Relaxed crystal structures

CaAuSF (Cmme), relaxed in r2SCAN:
{"group": "Cmme", "cell": {"a": 5.683, "b": 5.637, "c": 8.891}, "sites": [["Ca", "4g", 0, 0.25, 0.3572], ["Au", "4c", 0, 0, 0], ["S", "4g", 0, 0.25, 0.7823], ["F", "4b", 0.25, 0, 0.5]]}

CaAuOF (R3m), relaxed in r2SCAN:
{"group": "R3m", "cell": {"a": 3.609, "c": 18.389}, "sites": [["Ca", "3a", 0, 0, 0.4897], ["Au", "3a", 0, 0, 0.0043], ["O", "3a", 0, 0, 0.1111], ["F", "3a", 0, 0, 0.8904]]}

CaAgSF (P4/nmm), relaxed in r2SCAN:
{"group": "P4/nmm", "origin": 2, "cell": {"a": 3.913, "c": 8.941}, "sites": [["Ca", "2c", 0.25, 0.25, 0.3554], ["Ag", "2a", 0.75, 0.25, 0], ["S", "2c", 0.25, 0.25, 0.7931], ["F", "2b", 0.75, 0.25, 0.5]]}

SrAuSF (Cmme), relaxed in r2SCAN:
{"group": "Cmme", "cell": {"a": 5.931, "b": 5.914, "c": 8.989}, "sites": [["Sr", "4g", 0, 0.25, 0.348], ["Au", "4c", 0, 0, 0], ["S", "4g", 0, 0.25, 0.7936], ["F", "4b", 0.25, 0, 0.5]]}

CuBeSCl (R3m), relaxed in r2SCAN:
{"group": "R3m", "cell": {"a": 3.509, "c": 18.459}, "sites": [["Be", "3a", 0, 0, 0], ["Cu", "3a", 0, 0, 0.5168], ["S", "3a", 0, 0, 0.6346], ["Cl", "3a", 0, 0, 0.1159]]}
